Relaxed structures: R-3m RbLuO2(10-14) on R-3m RbTmO2(10-14)

1 cell of RbLuO2(10-14) on 1 of RbTmO2(10-14), with [1-210] along [1-210]; the film is strained by +1.1% and +0.5% in the plane and −0.1% along its normal. The learned potential PET-MAD placed the film on the substrate, for up to three pairs of terminations. DFT then relaxed up to 6 Å on each side of the interface, with the rest of the substrate held and the rest of the film rigid, and the same atoms of each slab alone.

The interface (8 Lu, 32 O, 16 Rb and 8 Tm atoms), relaxed in r2SCAN+rVV10:
64
Lattice="3.4033 0 0 0 7.5617 0 0 0 51.84" pbc="T T F"
Rb 1.709 4.292 6.516
O 3.4 6.624 6.83
Tm 1.7 0.462 7.105
O 3.402 2.032 7.214
O 1.701 0.632 9.29
Tm 3.403 2.183 9.498
Rb 0.003 5.848 9.499
O 1.701 3.636 9.786
O 0 2.214 11.852
Tm 1.702 3.684 12.107
Rb 1.702 7.465 12.107
O 0 5.154 12.363
O 1.702 3.746 14.37
Rb 0 1.435 14.625
Tm 0 5.216 14.625
O 1.702 6.686 14.881
O 0 5.277 16.888
Rb 1.702 2.967 17.143
Tm 1.702 6.748 17.143
O 0 0.656 17.399
O 1.702 6.809 19.406
Tm 0 0.718 19.662
Rb 0 4.498 19.662
O 1.702 2.188 19.917
O 0 0.788 21.924
Tm 1.702 2.257 22.183
Rb 1.702 6.039 22.184
O 0 3.728 22.436
O 1.702 2.325 24.444
Rb 0 0.007 24.701
Tm 0.001 3.795 24.703
O 1.702 5.263 24.962
O 0.001 3.872 26.958
Rb 1.703 1.534 27.208
Lu 1.702 5.323 27.203
O 0.001 6.774 27.451
O 1.702 5.39 29.428
Rb 0 3.066 29.696
Lu 0.001 6.83 29.689
O 1.702 0.727 29.951
O 0.001 6.858 31.91
Lu 1.702 0.787 32.173
Rb 1.702 4.573 32.179
O 0 2.284 32.443
O 1.702 0.809 34.405
Lu 0 2.3 34.668
Rb 0.001 6.086 34.674
O 1.702 3.797 34.938
O 0.001 2.322 36.9
Rb 1.702 0.037 37.169
Lu 1.702 3.813 37.163
O 0 5.31 37.433
O 1.702 3.835 39.395
Rb 0.001 1.55 39.664
Lu 0 5.326 39.657
O 1.702 6.822 39.928
O 0.001 5.372 41.908
Rb 1.704 3.14 42.2
Lu 1.701 6.806 42.187
O 3.402 0.744 42.39
O 1.702 6.921 44.409
Lu 3.402 0.908 44.508
O 1.701 2.246 44.794
Rb 0.004 4.65 45.107

The strained slab of R-3m RbLuO2(10-14) alone (8 Lu, 16 O and 8 Rb atoms), relaxed in r2SCAN+rVV10:
32
Lattice="3.4033 0 0 0 7.5617 0 0 0 32" pbc="T T F"
Rb 1.704 1.527 6.912
O 0.002 3.97 7.174
Lu 1.704 5.304 7.458
O 0.002 6.81 7.545
O 1.704 5.459 9.546
Rb 0.002 3.053 9.754
Lu 0.002 6.941 9.764
O 1.704 0.792 10.026
O 0.002 6.926 11.99
Lu 1.703 0.855 12.253
Rb 1.704 4.641 12.259
O 0.001 2.352 12.523
O 1.704 0.877 14.485
Lu 0.002 2.368 14.748
Rb 0.002 6.154 14.754
O 1.703 3.864 15.018
O 0.002 2.39 16.98
Rb 1.704 0.105 17.249
Lu 1.703 3.881 17.243
O 0.001 5.377 17.513
O 1.704 3.903 19.475
Rb 0.002 1.618 19.744
Lu 0.002 5.394 19.738
O 1.703 6.89 20.008
O 0.002 5.44 21.988
Rb 1.705 3.207 22.28
Lu 1.702 6.874 22.267
O 0.001 0.812 22.47
O 1.703 6.988 24.489
Lu 0 0.976 24.588
O 1.703 2.314 24.873
Rb 0.005 4.718 25.187
